Relaxed structures from a DFT study of interstitial H in a stack of amorphous Al2O3 between Ru(0001) electrodes

They can include metastable forms and reference structures, such as a clean host or a free molecule. Learned potentials proposed many of the starting structures, and made any amorphous part.

A periodic cell (Al56HO84Ru75), relaxed in r2SCAN:
216
Lattice="9.7515 0 0 0.3751 9.7442 0 0.039 -0.5959 27.3026" pbc="T T T"
Ru 3.341 0.399 0.024
Ru 8.574 1.697 0.014
Ru 1.428 2.355 0.03
Ru 4.011 2.957 0.022
Ru 9.347 4.262 0.008
Ru 2.146 4.991 0.05
Ru 4.77 5.543 -0.001
Ru 0.33 6.837 0.028
Ru 5.524 8.212 0.043
Ru 5.953 1.025 0.059
Ru 8.174 3.203 2.047
Ru 6.328 5.163 2.021
Ru 7.071 7.755 2.05
Ru 4.81 -0.045 2.074
Ru 7.45 0.6 2.078
Ru 0.309 1.245 2.063
Ru 2.928 1.907 2.107
Ru 5.559 2.575 2.072
Ru 1.02 3.836 2.122
Ru 3.681 4.492 2.102
Ru 8.944 5.807 2.078
Ru 1.806 6.477 2.071
Ru 4.425 7.099 2.066
Ru 9.693 8.398 2.065
Ru 2.553 9.058 2.052
Ru 3.29 0.389 4.222
Ru 5.96 1.06 4.225
Ru 8.566 1.693 4.216
Ru 4.091 2.882 4.202
Ru 6.679 3.651 4.207
Ru 9.297 4.281 4.232
Ru 2.075 4.97 4.206
Ru 4.901 5.668 4.183
Ru 7.439 6.239 4.229
Ru 0.3 6.909 4.225
Ru 2.942 7.547 4.202
Ru 5.563 8.192 4.217
Ru 8.195 8.841 4.217
Ru 1.06 9.486 4.234
Ru 1.45 2.337 4.251
H 3.692 4.509 4.673
Ru 4.804 -0.037 6.331
Ru 1.79 6.475 6.348
Ru 7.429 0.621 6.366
Ru 0.303 1.26 6.391
Ru 2.934 1.895 6.423
Ru 5.586 2.552 6.363
Ru 8.192 3.207 6.388
Ru 1.037 3.853 6.406
Ru 3.684 4.515 6.437
Ru 6.313 5.149 6.356
Ru 8.945 5.8 6.38
Ru 4.435 7.098 6.382
Ru 7.053 7.741 6.396
Ru 9.687 8.399 6.382
Ru 2.553 9.059 6.39
Ru 5.884 1.006 8.418
Ru 8.565 1.63 8.446
Ru 4.07 3.007 8.43
Ru 6.661 3.636 8.416
Ru 2.198 4.974 8.447
Ru 4.813 5.631 8.435
Ru 7.448 6.246 8.437
Ru 2.894 7.495 8.42
Ru 5.535 8.192 8.444
Ru 8.204 8.815 8.415
Ru 1.097 9.475 8.425
Ru 3.307 0.366 8.461
Ru 1.457 2.323 8.476
Ru 9.325 4.326 8.48
Ru 0.3 6.883 8.457
O 4.773 -0.053 9.944
O 6.257 3.386 10.308
O 8.649 1.119 10.487
Al 2.695 4.009 10.676
Al 7.832 7.203 10.812
O 1.569 2.505 11.05
Al 9.539 2.483 11.113
O 8.933 4.181 11.107
O 7.292 8.794 11.345
Al 7.111 4.426 11.376
O 6.59 6.118 11.646
Al 5.261 -0.069 11.668
O 3.998 3.639 11.896
Al 7.889 0.476 11.982
O 1.873 5.042 11.961
Al 9.908 5.205 12.213
O 9.092 6.765 12.151
O 3.933 1.052 12.447
O 6.327 1.206 12.363
Al 2.35 1.797 12.468
O 9.129 1.946 12.784
Al 5.335 2.656 12.762
O 4.941 8.444 12.779
O 6.901 3.643 12.932
Al 5.698 6.839 13.017
O 1.625 0.355 13.198
Al 3.112 4.57 13.249
O 9.014 9.235 13.297
O 4.285 5.938 13.479
Al 3.299 -0.298 13.682
Al 8.754 7.571 13.738
O 2.365 2.927 13.793
O 9.474 4.49 13.799
Al 9.746 0.665 14.025
Al 8.177 3.203 14.167
O 7.052 7.201 14.223
O 4.854 3.183 14.424
O 2.343 5.242 14.754
O 10.006 6.997 14.891
O 3.278 8.17 14.943
O 8.545 1.632 15.107
Al 0.634 5.219 15.143
O 3.694 0.731 15.185
Al 3.338 2.5 15.25
Al 3.634 6.397 15.199
O 0.563 -0.143 15.556
O 7.356 4.016 15.601
O 5.276 5.947 15.828
Al 5.565 4.138 15.885
Al 6.65 7.303 16.006
Al 1.215 7.91 16.105
O 1.88 2.319 16.417
O 7.956 8.649 16.421
Al 3.854 9.199 16.374
Al 7.747 0.699 16.466
O 3.967 3.56 16.623
O 9.79 4.758 16.644
O 6.237 1.418 16.84
O 2.576 6.805 16.754
Al 0.893 0.984 16.87
O 5.31 8.351 16.877
Al 8.137 4.588 17.155
O 7.526 6.349 17.342
O 2.138 -0.185 17.593
O 0.464 8.008 17.722
O 9.088 1.182 17.752
Al 2.685 3.092 17.811
O 6.189 3.99 17.809
Al 8.521 7.674 18.113
Al 5.643 2.279 18.168
Al 2.984 6.256 18.35
Al 5.648 7.883 18.546
O 3.913 1.967 18.649
O 4.728 6.359 18.607
O 8.638 3.942 18.837
O 2.551 4.639 18.814
O 1.253 2.554 19
O 7.228 8.573 19.021
Al 1.537 8.746 18.979
Al 9.226 2.258 19.213
Al 5.634 4.99 19.161
O 6.628 1.669 19.61
O 2.552 7.427 19.577
O 4.91 8.916 19.737
O 9.047 6.796 19.77
Al 1.664 3.874 20.14
O 10.051 9.161 20.146
Al 8.516 5.135 20.233
O 6.753 5.859 20.177
Al 6.135 0.009 20.267
Al 3.423 1.466 20.264
O 5.029 3.833 20.271
O 2.249 0.155 20.478
Al 3.582 8.234 20.816
Al 6.26 2.87 20.935
O 9.421 1.822 21.035
Al 8.9 8.068 21.062
O 2.698 2.874 21.153
O 7.776 3.805 21.199
O 0.53 4.753 21.16
O 4.825 1.018 21.292
O 7.267 -0.428 21.571
Al 0.718 0.367 21.55
O 4.881 7.299 21.807
Al 6.301 6.218 21.853
O 7.963 6.779 22.289
O 2.591 8.065 22.314
Al 8.424 2.605 22.363
O 6.496 2.365 22.608
O 9.89 8.797 22.578
Al 2.65 2.722 22.887
Al 0.598 4.795 22.95
O 1.648 1.272 23.015
Al 5.031 0.938 23.063
O 5.953 5.059 23.138
Al 7.946 -0.165 23.333
Al 4.124 7.741 23.406
O 4.212 2.434 23.586
O 9.112 3.759 23.568
O 2.144 4.238 23.584
Al 1.451 7.767 23.647
O 3.782 -0.225 23.722
O 8.667 1.39 23.701
O 0.404 6.341 23.731
Al 5.657 3.449 23.886
O 6.289 0.211 23.967
Al 8.463 6.7 24.007
O 2.966 6.76 24.37
O 5.625 7.429 24.372
Al 2.28 0.402 24.452
O 8.274 8.305 24.662
Al 5.927 5.793 24.888
Al 8.559 2.678 25
Al 2.883 5.12 25.038
O 1.513 8.943 24.964
O 6.812 3.042 25.148
O 4.629 4.598 25.111
O 7.649 5.703 25.153
Al 6.549 8.734 25.204
O 2.817 1.346 25.822
Ru 1.108 8.865 27.223
Ru 6.718 3.025 27.263
Ru 7.531 5.674 27.285
Ru 2.99 6.956 27.298
Ru 8.255 8.279 27.286

A periodic cell (Al56HO84Ru75), relaxed in r2SCAN:
216
Lattice="9.7515 0 0 0.3751 9.7442 0 0.039 -0.5959 27.3026" pbc="T T T"
Ru 3.323 0.4 0.027
Ru 8.554 1.697 0.011
Ru 1.411 2.346 0.029
Ru 3.995 2.955 0.018
Ru 9.321 4.272 0.01
Ru 2.13 4.999 0.041
Ru 0.314 6.835 0.029
Ru 2.934 7.552 0.003
Ru 5.504 8.208 0.046
Ru 5.934 1.026 0.065
Ru 8.15 3.198 2.044
Ru 6.302 5.161 2.028
Ru 7.432 0.603 2.081
Ru 0.285 1.236 2.055
Ru 2.921 1.91 2.111
Ru 5.529 2.577 2.086
Ru 1.012 3.838 2.072
Ru 3.67 4.495 2.089
Ru 8.917 5.813 2.074
Ru 1.792 6.477 2.074
Ru 4.405 7.086 2.074
Ru 7.048 7.753 2.056
Ru 9.676 8.395 2.069
Ru 2.536 9.064 2.053
Ru 5.167 9.693 2.078
H 1.036 3.846 3.847
Ru 3.3 0.395 4.22
Ru 5.92 1.049 4.228
Ru 8.556 1.7 4.221
Ru 4.033 2.997 4.229
Ru 6.663 3.631 4.213
Ru 9.163 4.325 4.249
Ru 4.808 5.589 4.213
Ru 7.417 6.257 4.228
Ru 0.279 6.879 4.227
Ru 2.917 7.563 4.206
Ru 5.542 8.183 4.218
Ru 8.174 8.837 4.22
Ru 1.031 9.481 4.238
Ru 1.451 2.214 4.278
Ru 2.248 5.018 4.256
Ru 4.783 -0.046 6.331
Ru 7.411 0.622 6.37
Ru 0.273 1.246 6.407
Ru 2.925 1.891 6.421
Ru 5.555 2.553 6.356
Ru 8.165 3.202 6.4
Ru 1.023 3.851 6.388
Ru 3.676 4.511 6.376
Ru 6.29 5.146 6.352
Ru 8.917 5.806 6.387
Ru 1.772 6.478 6.354
Ru 4.413 7.092 6.38
Ru 7.03 7.738 6.396
Ru 9.669 8.391 6.39
Ru 2.533 9.064 6.401
Ru 5.864 1.003 8.416
Ru 4.042 3.019 8.414
Ru 6.635 3.629 8.418
Ru 2.184 4.959 8.424
Ru 4.791 5.622 8.422
Ru 7.423 6.243 8.439
Ru 2.878 7.495 8.422
Ru 5.515 8.184 8.447
Ru 8.181 8.81 8.418
Ru 1.073 9.469 8.437
Ru 3.291 0.366 8.463
Ru 8.55 1.63 8.454
Ru 1.439 2.326 8.466
Ru 9.317 4.319 8.471
Ru 0.285 6.879 8.467
O 4.767 -0.059 9.945
O 6.275 3.395 10.315
O 8.667 1.121 10.493
Al 2.702 4.016 10.67
Al 7.854 7.21 10.809
O 1.581 2.511 11.051
Al 9.552 2.489 11.115
O 8.949 4.188 11.11
O 7.308 8.801 11.335
Al 7.132 4.434 11.379
O 6.612 6.126 11.644
Al 5.274 -0.066 11.663
O 4.007 3.638 11.892
Al 7.902 0.48 11.983
O 1.89 5.049 11.96
O 9.111 6.773 12.149
Al 9.926 5.211 12.214
O 3.948 1.054 12.446
O 6.34 1.21 12.361
Al 2.367 1.803 12.465
O 9.141 1.952 12.787
Al 5.35 2.662 12.757
O 4.96 8.448 12.778
O 6.916 3.648 12.934
Al 5.715 6.843 13.014
O 1.641 0.36 13.196
Al 3.129 4.571 13.247
O 9.027 9.239 13.298
O 4.303 5.94 13.475
Al 3.316 -0.293 13.68
Al 8.771 7.574 13.738
O 2.378 2.93 13.792
O 9.49 4.496 13.8
Al 9.762 0.668 14.024
Al 8.195 3.205 14.166
O 7.069 7.203 14.222
O 4.866 3.189 14.421
O 2.361 5.244 14.753
O 10.022 7 14.892
O 3.299 8.172 14.939
O 8.565 1.634 15.111
Al 0.651 5.222 15.145
O 3.709 0.734 15.185
Al 3.352 2.502 15.248
Al 3.652 6.4 15.194
O 0.579 -0.143 15.555
O 7.371 4.016 15.603
O 5.292 5.948 15.827
Al 5.579 4.139 15.884
Al 6.666 7.303 16.005
Al 1.228 7.912 16.109
O 1.894 2.321 16.417
O 7.973 8.649 16.422
Al 3.87 9.2 16.371
Al 7.764 0.7 16.468
O 3.982 3.559 16.623
O 9.806 4.761 16.645
O 6.254 1.417 16.84
O 2.591 6.808 16.751
Al 0.909 0.985 16.868
O 5.327 8.351 16.875
Al 8.153 4.588 17.155
O 7.542 6.349 17.342
O 2.154 -0.185 17.59
O 0.479 8.01 17.725
O 9.106 1.181 17.755
Al 2.699 3.093 17.811
O 6.202 3.989 17.812
Al 8.536 7.673 18.116
Al 5.656 2.278 18.167
Al 2.997 6.259 18.348
Al 5.663 7.881 18.544
O 3.926 1.968 18.65
O 4.741 6.358 18.604
O 8.652 3.941 18.838
O 2.565 4.641 18.814
O 1.269 2.557 19.002
O 7.242 8.572 19.022
Al 1.553 8.752 18.982
Al 9.244 2.258 19.214
Al 5.644 4.988 19.162
O 6.632 1.667 19.613
O 2.565 7.427 19.575
O 4.922 8.913 19.734
O 9.057 6.792 19.771
Al 1.679 3.878 20.142
O 10.061 9.154 20.149
Al 8.527 5.131 20.235
O 6.763 5.856 20.179
Al 6.143 0.007 20.268
Al 3.432 1.467 20.263
O 5.038 3.835 20.275
O 2.256 0.155 20.463
Al 3.593 8.236 20.812
Al 6.269 2.871 20.936
O 9.432 1.816 21.034
Al 8.907 8.064 21.063
O 2.708 2.873 21.155
O 7.787 3.801 21.199
O 0.538 4.75 21.163
O 4.827 1.01 21.295
O 7.274 -0.432 21.571
Al 0.729 0.359 21.551
O 4.886 7.297 21.804
Al 6.308 6.216 21.853
O 7.967 6.777 22.292
O 2.596 8.082 22.308
Al 8.433 2.598 22.362
O 6.502 2.362 22.608
O 9.894 8.79 22.579
Al 2.655 2.717 22.889
O 1.655 1.266 23.011
Al 0.6 4.788 22.953
Al 5.036 0.936 23.065
O 5.96 5.056 23.137
Al 7.949 -0.174 23.334
Al 4.13 7.743 23.402
O 4.218 2.431 23.588
O 9.116 3.75 23.572
O 2.147 4.232 23.586
Al 1.456 7.762 23.64
O 3.789 -0.226 23.728
O 8.672 1.381 23.699
O 0.407 6.336 23.731
Al 5.662 3.447 23.885
O 6.294 0.207 23.968
Al 8.467 6.696 24.011
O 2.969 6.756 24.349
O 5.63 7.428 24.369
Al 2.28 0.395 24.45
O 8.276 8.301 24.668
Al 5.929 5.792 24.886
Al 8.558 2.663 24.999
Al 2.887 5.125 25.032
O 1.514 8.935 24.962
O 4.63 4.598 25.107
O 6.812 3.036 25.152
O 7.65 5.698 25.154
Al 6.548 8.733 25.208
O 2.809 1.34 25.823
Ru 1.091 8.863 27.222
Ru 6.698 3.02 27.268
Ru 4.798 4.952 27.296
Ru 7.509 5.674 27.286
Ru 8.239 8.28 27.293
